Relaxed structures from a DFT study of SiH3SiH2SiH2 adsorbed on Si-terminated C49-TiSi2(021) (axes a < c < b)

They can include metastable forms and reference structures, such as a clean host or a free molecule. Learned potentials proposed many of the starting structures, and made any amorphous part.

A slab (H7Si63Ti30), relaxed in rev-vdW-DF2 with the first 50 atoms held:
100
Lattice="11.7086 0 0 -1.6479 11.592 0 0 0 27.5" pbc="T T F"
Si 1.822 2.099 6
Si 10.859 4.418 6
Si 8.188 6.736 6
Si 5.517 9.055 6
Si 2.845 11.373 6
Si 8.806 2.053 6.371
Si 6.135 4.371 6.371
Si 3.464 6.689 6.371
Si 0.793 9.008 6.371
Si 9.83 11.326 6.371
Ti 7.108 0.096 7.026
Ti 4.437 2.414 7.026
Ti 1.766 4.732 7.026
Ti -0.906 7.051 7.026
Ti 8.132 9.369 7.026
Ti 11.299 2.226 7.299
Ti 8.627 4.544 7.299
Ti 5.956 6.863 7.299
Ti 3.285 9.181 7.299
Ti 0.614 11.499 7.299
Si 9.6 0.269 7.954
Si 6.929 2.587 7.954
Si 4.258 4.906 7.954
Si 1.586 7.224 7.954
Si -1.085 9.543 7.954
Si 4.876 0.222 8.325
Si 2.205 2.541 8.325
Si -0.466 4.859 8.325
Si 8.571 7.177 8.325
Si 5.9 9.496 8.325
Si 0.732 0.844 9.162
Si 9.77 3.162 9.162
Si 7.098 5.481 9.162
Si 4.427 7.799 9.162
Si 1.756 10.117 9.162
Si 7.717 0.797 9.533
Si 5.045 3.115 9.533
Si 2.374 5.434 9.533
Si -0.297 7.752 9.533
Si 8.74 10.07 9.533
Ti 3.347 1.158 10.188
Ti 0.676 3.477 10.188
Ti 9.713 5.795 10.188
Ti 7.042 8.114 10.188
Ti 4.371 10.432 10.188
Ti 10.209 0.97 10.46
Ti 7.538 3.289 10.46
Ti 4.866 5.607 10.46
Ti 2.195 7.926 10.46
Ti -0.476 10.244 10.46
Si 5.841 1.337 11.132
Si 3.171 3.656 11.138
Si 0.512 5.976 11.144
Si 9.535 8.297 11.142
Si 6.867 10.611 11.134
Si 1.136 1.301 11.503
Si 10.154 3.6 11.477
Si 7.496 5.951 11.496
Si 4.837 8.275 11.503
Si 2.161 10.588 11.507
Si 8.699 1.928 12.323
Si 6.023 4.255 12.314
Si 3.365 6.581 12.325
Si 0.687 8.894 12.331
Si 9.731 11.177 12.333
Si 3.924 1.823 12.813
Si 1.262 4.15 12.846
Si 10.31 6.459 12.796
Si 7.62 8.789 12.828
Si 4.949 11.105 12.8
Ti 11.256 2.147 13.32
Ti 8.545 4.481 13.294
Ti 5.905 6.811 13.323
Ti 3.254 9.133 13.327
Ti 0.556 11.451 13.336
Ti 6.46 2.05 13.608
Ti 3.788 4.37 13.614
Ti 1.151 6.717 13.649
Ti 7.484 11.335 13.615
Ti 10.169 8.968 13.694
Si 10.989 4.6 14.268
Si 8.412 6.981 14.27
Si 4.809 0.13 14.372
Si 2.134 2.438 14.374
Si 5.809 9.427 14.367
Si 8.894 2.168 14.639
Si 6.212 4.457 14.63
Si 3.602 6.801 14.632
Si 0.95 9.199 14.627
Si 9.931 11.445 14.638
H 9.954 9.241 15.546
H 1.184 6.629 15.601
Si -0.196 5.991 16.028
Si 10.16 7.896 16.403
H 0.259 5.312 17.287
H 7.142 8.486 17.264
H -0.574 8.612 17.334
H 7.682 6.114 17.401
Si 8.195 7.497 17.643
H 8.503 7.641 19.102

A slab (H7Si63Ti30), relaxed in rev-vdW-DF2 with the first 50 atoms held:
100
Lattice="11.7086 0 0 -1.6479 11.592 0 0 0 27.5" pbc="T T F"
Si 1.822 2.099 6
Si 10.859 4.418 6
Si 8.188 6.736 6
Si 5.517 9.055 6
Si 2.845 11.373 6
Si 8.806 2.053 6.371
Si 6.135 4.371 6.371
Si 3.464 6.689 6.371
Si 0.793 9.008 6.371
Si 9.83 11.326 6.371
Ti 7.108 0.096 7.026
Ti 4.437 2.414 7.026
Ti 1.766 4.732 7.026
Ti -0.906 7.051 7.026
Ti 8.132 9.369 7.026
Ti 11.299 2.226 7.299
Ti 8.627 4.544 7.299
Ti 5.956 6.863 7.299
Ti 3.285 9.181 7.299
Ti 0.614 11.499 7.299
Si 9.6 0.269 7.954
Si 6.929 2.587 7.954
Si 4.258 4.906 7.954
Si 1.586 7.224 7.954
Si -1.085 9.543 7.954
Si 4.876 0.222 8.325
Si 2.205 2.541 8.325
Si -0.466 4.859 8.325
Si 8.571 7.177 8.325
Si 5.9 9.496 8.325
Si 0.732 0.844 9.162
Si 9.77 3.162 9.162
Si 7.098 5.481 9.162
Si 4.427 7.799 9.162
Si 1.756 10.117 9.162
Si 7.717 0.797 9.533
Si 5.045 3.115 9.533
Si 2.374 5.434 9.533
Si -0.297 7.752 9.533
Si 8.74 10.07 9.533
Ti 3.347 1.158 10.188
Ti 0.676 3.477 10.188
Ti 9.713 5.795 10.188
Ti 7.042 8.114 10.188
Ti 4.371 10.432 10.188
Ti 10.209 0.97 10.46
Ti 7.538 3.289 10.46
Ti 4.866 5.607 10.46
Ti 2.195 7.926 10.46
Ti -0.476 10.244 10.46
Si 3.171 3.659 11.144
Si 0.502 5.973 11.134
Si 9.537 8.291 11.132
Si 6.871 10.61 11.132
Si 5.851 1.343 11.151
Si 1.131 1.312 11.499
Si 10.18 3.635 11.503
Si 7.501 5.946 11.507
Si 4.837 8.26 11.499
Si 2.138 10.557 11.475
Si 8.703 1.942 12.324
Si 6.023 4.25 12.334
Si 3.364 6.551 12.322
Si 0.684 8.884 12.322
Si 9.719 11.21 12.315
Si 3.934 1.839 12.836
Si 1.249 4.149 12.831
Si 10.293 6.465 12.8
Si 7.622 8.775 12.807
Si 4.971 11.095 12.829
Ti 11.245 2.17 13.323
Ti 8.599 4.491 13.324
Ti 5.901 6.815 13.336
Ti 3.24 9.1 13.297
Ti 0.538 11.437 13.302
Ti 1.116 6.695 13.609
Ti 10.156 9.002 13.608
Ti 7.485 11.319 13.611
Ti 6.48 2.078 13.674
Ti 3.785 4.364 13.689
Si 3.016 11.544 14.232
Si 2.046 2.353 14.298
Si -0.564 4.788 14.37
Si 8.501 7.083 14.368
Si 5.836 9.381 14.372
Si 8.938 2.153 14.63
Si 6.295 4.568 14.623
Si 3.554 6.839 14.627
Si 0.885 9.121 14.637
Si 9.908 11.412 14.631
H 4.126 4.27 15.549
H 6.323 2.147 15.69
Si 5.447 0.94 16.163
H 1.66 4.285 16.57
Si 3.112 3.974 16.689
H 6.404 0.089 16.934
H 2.556 0.874 17.431
Si 3.7 1.836 17.465
H 3.71 4.996 17.626
H 4.176 1.944 18.884

A slab (H7Si63Ti30), relaxed in rev-vdW-DF2 with the first 50 atoms held:
100
Lattice="11.7086 0 0 -1.6479 11.592 0 0 0 27.5" pbc="T T F"
Si 1.822 2.099 6
Si 10.859 4.418 6
Si 8.188 6.736 6
Si 5.517 9.055 6
Si 2.845 11.373 6
Si 8.806 2.053 6.371
Si 6.135 4.371 6.371
Si 3.464 6.689 6.371
Si 0.793 9.008 6.371
Si 9.83 11.326 6.371
Ti 7.108 0.096 7.026
Ti 4.437 2.414 7.026
Ti 1.766 4.732 7.026
Ti -0.906 7.051 7.026
Ti 8.132 9.369 7.026
Ti 11.299 2.226 7.299
Ti 8.627 4.544 7.299
Ti 5.956 6.863 7.299
Ti 3.285 9.181 7.299
Ti 0.614 11.499 7.299
Si 9.6 0.269 7.954
Si 6.929 2.587 7.954
Si 4.258 4.906 7.954
Si 1.586 7.224 7.954
Si -1.085 9.543 7.954
Si 4.876 0.222 8.325
Si 2.205 2.541 8.325
Si -0.466 4.859 8.325
Si 8.571 7.177 8.325
Si 5.9 9.496 8.325
Si 0.732 0.844 9.162
Si 9.77 3.162 9.162
Si 7.098 5.481 9.162
Si 4.427 7.799 9.162
Si 1.756 10.117 9.162
Si 7.717 0.797 9.533
Si 5.045 3.115 9.533
Si 2.374 5.434 9.533
Si -0.297 7.752 9.533
Si 8.74 10.07 9.533
Ti 3.347 1.158 10.188
Ti 0.676 3.477 10.188
Ti 9.713 5.795 10.188
Ti 7.042 8.114 10.188
Ti 4.371 10.432 10.188
Ti 10.209 0.97 10.46
Ti 7.538 3.289 10.46
Ti 4.866 5.607 10.46
Ti 2.195 7.926 10.46
Ti -0.476 10.244 10.46
Si 5.848 1.336 11.132
Si 0.5 5.978 11.145
Si 9.539 8.291 11.134
Si 6.865 10.61 11.132
Si 3.18 3.661 11.152
Si 1.114 1.284 11.475
Si 10.169 3.631 11.499
Si 7.509 5.954 11.503
Si 4.83 8.265 11.507
Si 2.166 10.579 11.499
Si 8.695 1.936 12.315
Si 6.032 4.26 12.324
Si 3.352 6.569 12.333
Si 0.693 8.87 12.322
Si 9.721 11.203 12.322
Si 3.947 1.822 12.829
Si 1.262 4.157 12.837
Si 10.286 6.467 12.832
Si 7.621 8.784 12.799
Si 4.95 11.094 12.806
Ti 11.223 2.163 13.301
Ti 8.573 4.488 13.323
Ti 5.928 6.809 13.323
Ti 3.23 9.133 13.336
Ti 0.568 11.419 13.296
Ti 6.461 2.045 13.611
Ti 10.153 9.014 13.609
Ti 7.484 11.321 13.607
Ti 3.809 4.397 13.673
Ti 1.115 6.682 13.69
Si 1.992 2.27 14.232
Si -0.625 4.671 14.301
Si 4.812 0.107 14.372
Si 8.473 7.107 14.371
Si 5.83 9.401 14.368
Si 8.884 2.139 14.631
Si 6.267 4.471 14.63
Si 3.626 6.885 14.622
Si 0.882 9.158 14.626
Si 9.922 11.439 14.637
H 1.449 6.591 15.553
H 3.648 4.469 15.687
Si 2.779 3.258 16.162
H 10.709 6.61 16.588
Si 0.451 6.292 16.703
H 3.74 2.409 16.93
H -0.112 3.189 17.436
Si 1.034 4.149 17.47
H 1.056 7.307 17.642
H 1.51 4.258 18.889

A slab (H7Si63Ti30), relaxed in rev-vdW-DF2 with the first 50 atoms held:
100
Lattice="11.7086 0 0 -1.6479 11.592 0 0 0 27.5" pbc="T T F"
Si 1.822 2.099 6
Si 10.859 4.418 6
Si 8.188 6.736 6
Si 5.517 9.055 6
Si 2.845 11.373 6
Si 8.806 2.053 6.371
Si 6.135 4.371 6.371
Si 3.464 6.689 6.371
Si 0.793 9.008 6.371
Si 9.83 11.326 6.371
Ti 7.108 0.096 7.026
Ti 4.437 2.414 7.026
Ti 1.766 4.732 7.026
Ti -0.906 7.051 7.026
Ti 8.132 9.369 7.026
Ti 11.299 2.226 7.299
Ti 8.627 4.544 7.299
Ti 5.956 6.863 7.299
Ti 3.285 9.181 7.299
Ti 0.614 11.499 7.299
Si 9.6 0.269 7.954
Si 6.929 2.587 7.954
Si 4.258 4.906 7.954
Si 1.586 7.224 7.954
Si -1.085 9.543 7.954
Si 4.876 0.222 8.325
Si 2.205 2.541 8.325
Si -0.466 4.859 8.325
Si 8.571 7.177 8.325
Si 5.9 9.496 8.325
Si 0.732 0.844 9.162
Si 9.77 3.162 9.162
Si 7.098 5.481 9.162
Si 4.427 7.799 9.162
Si 1.756 10.117 9.162
Si 7.717 0.797 9.533
Si 5.045 3.115 9.533
Si 2.374 5.434 9.533
Si -0.297 7.752 9.533
Si 8.74 10.07 9.533
Ti 3.347 1.158 10.188
Ti 0.676 3.477 10.188
Ti 9.713 5.795 10.188
Ti 7.042 8.114 10.188
Ti 4.371 10.432 10.188
Ti 10.209 0.97 10.46
Ti 7.538 3.289 10.46
Ti 4.866 5.607 10.46
Ti 2.195 7.926 10.46
Ti -0.476 10.244 10.46
Si 5.845 1.338 11.136
Si 0.501 5.978 11.134
Si 9.538 8.29 11.134
Si 6.866 10.61 11.133
Si 3.179 3.66 11.152
Si 1.115 1.283 11.482
Si 10.177 3.637 11.502
Si 7.507 5.956 11.51
Si 4.841 8.272 11.51
Si 2.168 10.589 11.505
Si 8.698 1.94 12.313
Si 6.035 4.261 12.326
Si 3.369 6.575 12.324
Si 0.697 8.887 12.318
Si 9.723 11.201 12.328
Si 3.935 1.825 12.845
Si 1.253 4.157 12.825
Si 10.287 6.459 12.816
Si 7.62 8.778 12.805
Si 4.949 11.095 12.809
Ti 11.217 2.169 13.305
Ti 8.584 4.484 13.32
Ti 5.911 6.81 13.342
Ti 3.234 9.132 13.323
Ti 0.567 11.415 13.319
Ti 6.46 2.048 13.616
Ti 1.119 6.682 13.614
Ti 10.154 9 13.613
Ti 7.484 11.319 13.611
Ti 3.81 4.392 13.667
Si 1.971 2.299 14.258
Si 4.807 0.102 14.371
Si -0.57 4.752 14.359
Si 8.484 7.088 14.37
Si 5.826 9.399 14.367
Si 8.889 2.142 14.626
Si 6.276 4.473 14.632
Si 3.55 6.845 14.627
Si 0.872 9.103 14.632
Si 9.919 11.432 14.643
H 3.824 4.381 15.646
Si 2.803 3.312 16.165
H 3.698 2.372 16.91
H 10.907 2.232 17.153
H 1.285 5.931 17.154
H 9.887 4.417 17.463
Si 1.392 4.516 17.621
Si 10.988 3.515 17.917
H 2.117 4.516 18.936
H 10.799 3.212 19.369

A slab (H7Si63Ti30), relaxed in rev-vdW-DF2 with the first 50 atoms held:
100
Lattice="11.7086 0 0 -1.6479 11.592 0 0 0 27.5" pbc="T T F"
Si 1.822 2.099 6
Si 10.859 4.418 6
Si 8.188 6.736 6
Si 5.517 9.055 6
Si 2.845 11.373 6
Si 8.806 2.053 6.371
Si 6.135 4.371 6.371
Si 3.464 6.689 6.371
Si 0.793 9.008 6.371
Si 9.83 11.326 6.371
Ti 7.108 0.096 7.026
Ti 4.437 2.414 7.026
Ti 1.766 4.732 7.026
Ti -0.906 7.051 7.026
Ti 8.132 9.369 7.026
Ti 11.299 2.226 7.299
Ti 8.627 4.544 7.299
Ti 5.956 6.863 7.299
Ti 3.285 9.181 7.299
Ti 0.614 11.499 7.299
Si 9.6 0.269 7.954
Si 6.929 2.587 7.954
Si 4.258 4.906 7.954
Si 1.586 7.224 7.954
Si -1.085 9.543 7.954
Si 4.876 0.222 8.325
Si 2.205 2.541 8.325
Si -0.466 4.859 8.325
Si 8.571 7.177 8.325
Si 5.9 9.496 8.325
Si 0.732 0.844 9.162
Si 9.77 3.162 9.162
Si 7.098 5.481 9.162
Si 4.427 7.799 9.162
Si 1.756 10.117 9.162
Si 7.717 0.797 9.533
Si 5.045 3.115 9.533
Si 2.374 5.434 9.533
Si -0.297 7.752 9.533
Si 8.74 10.07 9.533
Ti 3.347 1.158 10.188
Ti 0.676 3.477 10.188
Ti 9.713 5.795 10.188
Ti 7.042 8.114 10.188
Ti 4.371 10.432 10.188
Ti 10.209 0.97 10.46
Ti 7.538 3.289 10.46
Ti 4.866 5.607 10.46
Ti 2.195 7.926 10.46
Ti -0.476 10.244 10.46
Si 5.841 1.337 11.132
Si 3.171 3.656 11.138
Si 0.512 5.976 11.143
Si 9.535 8.297 11.142
Si 6.867 10.611 11.134
Si 1.136 1.301 11.503
Si 10.154 3.6 11.477
Si 7.496 5.95 11.496
Si 4.837 8.275 11.503
Si 2.161 10.588 11.507
Si 8.699 1.928 12.323
Si 6.023 4.255 12.314
Si 3.365 6.581 12.325
Si 0.686 8.893 12.331
Si 9.732 11.177 12.333
Si 3.924 1.823 12.813
Si 1.262 4.15 12.846
Si 10.31 6.459 12.795
Si 7.62 8.789 12.828
Si 4.948 11.105 12.8
Ti 11.256 2.148 13.32
Ti 8.545 4.48 13.293
Ti 5.905 6.811 13.323
Ti 3.254 9.133 13.327
Ti 0.556 11.451 13.336
Ti 6.46 2.05 13.608
Ti 3.787 4.37 13.614
Ti 1.151 6.717 13.649
Ti 7.484 11.335 13.615
Ti 10.168 8.968 13.695
Si 10.989 4.601 14.268
Si 8.412 6.979 14.268
Si 4.809 0.13 14.372
Si 2.134 2.438 14.374
Si 5.81 9.426 14.367
Si 8.894 2.168 14.638
Si 6.213 4.458 14.63
Si 3.602 6.801 14.633
Si 0.949 9.199 14.627
Si 9.931 11.446 14.639
H 9.95 9.239 15.549
H 1.181 6.634 15.601
Si -0.197 5.993 16.028
Si 10.149 7.891 16.403
H 0.26 5.312 17.285
H 7.108 8.434 17.255
H -0.597 8.608 17.346
H 7.698 6.074 17.392
Si 8.182 7.468 17.634
H 8.483 7.617 19.093
